Relaxed surfaces of Ir5NiLi3Zn (Cm)

Miller indices refer to the conventional cell with roughly a = 9.7 Å, b = 2.7 Å, c = 10.1 Å, beta = 92.6°. A slab's termination, or an adsorbate's site, needn't be the most stable one. Unless it was free, the lattice is the bulk crystal's, which may come from another functional.

A (001) slab (10 Ir, 6 Li, 2 Ni and 2 Zn atoms), relaxed in PBEsol with the first 10 atoms held:
20
Lattice="2.6618 0 0 -1.3309 4.8435 0 0 0 32.7567" pbc="T T F"
Li 0 1.211 11.585
Ir 1.331 2.705 13.294
Ir 1.331 0.135 13.541
Ni 0 1.507 15.223
Li 1.331 3.861 15.518
Ir 1.331 0.536 17.239
Zn 0 2.722 17.479
Ir 1.331 4.143 19.205
Li 1.331 1.607 19.597
Ir 0 3.34 21.314
Ir 1.331 1.054 7.258
Zn 0 3.263 7.303
Ir 1.331 4.69 9.154
Li 1.331 2.157 9.504
Ir 0 3.829 11.24
Li 0 0.717 21.693
Ir 1.331 2.248 23.39
Ir 0 4.495 23.674
Ni 0 1.114 25.161
Li 1.331 3.424 25.722

A (001) slab (20 Ir, 12 Li, 4 Ni and 4 Zn atoms), relaxed in PBEsol with the first 22 atoms held:
40
Lattice="5.0231 0 0 1.4106 5.1334 0 0 0 34.4782" pbc="T T F"
Ir 4.4 1.551 12.957
Ir 5.105 4.118 12.957
Li 1.873 2.246 13.307
Li 2.578 4.813 13.307
Ir 2.961 0.567 15.016
Ir 3.667 3.133 15.016
Ir 0.483 1.247 15.262
Ir 1.188 3.814 15.262
Ni 2.159 2.167 16.945
Ni 2.864 4.734 16.945
Li 4.075 0.26 17.239
Li 4.781 2.827 17.239
Ir 0.869 1.141 18.961
Ir 1.574 3.708 18.961
Zn 3.33 1.845 19.2
Zn 4.036 4.412 19.2
Ir 4.347 0.186 20.927
Ir 5.052 2.752 20.927
Li 1.902 0.858 21.318
Li 2.608 3.424 21.318
Ir 3.926 1.682 23.036
Ir 4.631 4.248 23.036
Li 0.031 0.008 7.059
Ir 1.398 1.012 8.966
Zn 3.869 1.711 8.996
Ir 2.076 3.553 8.963
Zn 4.542 4.262 8.999
Ir 4.862 0.042 10.849
Ir 5.549 2.618 10.853
Li 2.426 0.713 11.239
Li 3.12 3.285 11.237
Li 1.39 2.372 23.424
Li 2.102 4.949 23.413
Ir 2.532 0.68 25.112
Ir 3.24 3.255 25.097
Ir 5.037 1.368 25.397
Ir 5.749 3.948 25.396
Ni 1.789 2.29 26.842
Ni 2.445 4.822 26.864
Li 4.373 2.972 27.475

A (201) slab (15 Ir, 9 Li, 3 Ni and 3 Zn atoms), relaxed in PBEsol with the first 15 atoms held:
30
Lattice="2.6618 0 0 -1.3309 11.404 0 0 0 27.0791" pbc="T T F"
Li 1.331 0.734 11.357
Zn 0 3.128 11.352
Li 1.331 5.394 11.441
Ir 0 7.664 11.504
Li 1.331 9.895 11.54
Ir 1.331 2.266 13.415
Ni 1.331 6.819 13.504
Ir 0 4.583 13.588
Ir 0 0.027 13.693
Ir 0 9.084 13.66
Li 0 3 15.638
Zn 1.331 5.394 15.633
Li 0 7.66 15.722
Li 1.331 0.757 15.821
Ir 1.331 9.93 15.785
Li 0 3.065 7.219
Li 0 7.739 7.242
Ir 1.331 5.441 7.281
Ir 0 0.008 9.233
Ni 0 4.508 9.227
Ir 1.331 2.253 9.325
Ir 1.331 6.818 9.385
Ir 0 9.164 9.415
Ir 0 4.463 17.697
Ir 1.332 6.792 17.844
Ni 0 9.074 17.772
Ir 1.33 2.188 17.891
Ir 1.33 11.341 17.888
Li 1.331 5.047 19.804
Zn 0.001 7.648 19.86

A (100) slab (30 Ir, 18 Li, 6 Ni and 6 Zn atoms), relaxed in PBEsol with the first 24 atoms held:
60
Lattice="5.3237 0 0 0 10.0911 0 0 0 28.8334" pbc="T T F"
Ni 0 4.186 11.685
Ni 2.662 4.186 11.685
Li 1.331 9.914 11.998
Li 3.993 9.914 11.998
Ir 1.331 6.171 12.788
Ir 3.993 6.171 12.788
Zn 0 1.992 13.009
Zn 2.662 1.992 13.009
Ir 0 8.283 13.813
Ir 2.662 8.283 13.813
Li 1.331 4.007 14.05
Li 3.993 4.007 14.05
Ir 1.331 0.337 14.511
Ir 3.993 0.337 14.511
Ir 0 6.035 15.071
Ir 2.662 6.035 15.071
Ir 0 2.361 15.651
Ir 2.662 2.361 15.651
Li 1.331 8.041 16.05
Li 3.993 8.041 16.05
Ni 1.331 4.422 16.523
Ni 3.993 4.422 16.523
Li 0 0.058 16.836
Li 2.662 0.058 16.836
Li 0 8.905 7.091
Zn 1.344 1.689 8.055
Zn 3.98 1.688 8.055
Ir 0 6.199 8.069
Ir 2.662 6.196 8.074
Li 0 3.786 9.098
Li 2.662 3.792 9.098
Ir 1.355 8.151 9.133
Ir 3.969 8.151 9.133
Ir 0 0.208 9.625
Ir 2.662 0.21 9.672
Ir 1.328 5.776 10.243
Ir 3.995 5.776 10.243
Ir 1.33 2.173 10.818
Ir 3.994 2.173 10.819
Li 0 7.798 11.251
Li 2.662 7.798 11.272
Ir 0 6.428 17.617
Ir 2.662 6.43 17.619
Zn 1.335 2.148 17.839
Zn 3.989 2.148 17.839
Li 0.001 4.223 18.744
Li 2.661 4.209 18.75
Ir 1.333 8.526 18.68
Ir 3.991 8.525 18.68
Ir 0 0.557 19.437
Ir 2.662 0.55 19.482
Ir 1.33 6.221 19.876
Ir 3.993 6.22 19.876
Ir 1.294 2.68 20.338
Ir 4.029 2.68 20.338
Li 0 8.229 20.887
Li 2.662 8.201 20.879
Ni 0.001 4.635 21.181
Ni 2.661 4.604 21.153
Li 2.662 1.559 22.098

A (20-1) slab (15 Ir, 9 Li, 3 Ni and 3 Zn atoms), relaxed in PBEsol with the first 10 atoms held:
30
Lattice="2.6618 0 0 1.3309 10.9786 0 0 0 26.9655" pbc="T T F"
Ir 1.331 4.262 11.607
Li 1.331 1.763 11.786
Li 1.331 7.969 12.547
Ir 1.331 10.559 12.498
Ir 2.662 5.706 13.457
Ir 2.662 3.134 13.596
Ni 1.331 1.046 14.189
Zn 2.662 9.472 14.41
Ir 1.331 7.324 15.03
Li 1.331 4.503 15.359
Li 2.662 3.655 7.168
Ir 2.662 6.287 7.305
Li 2.662 9.76 7.937
Ir 1.331 1.546 8.193
Ir 1.331 5.014 9.102
Ir 1.331 7.649 9.076
Ni 2.662 2.982 9.739
Zn 2.662 0.323 9.934
Ir 2.662 9.228 10.626
Li 2.662 6.396 10.9
Ir 2.662 2.332 16.061
Li 1.331 10.832 16.174
Ir 2.662 8.691 16.931
Li 2.662 6.105 16.99
Ir 1.331 3.798 17.906
Ir 1.331 1.206 18.044
Ni 1.331 10.164 18.502
Zn 1.331 7.614 18.936
Ir 2.662 5.43 19.344
Li 2.662 2.621 19.816
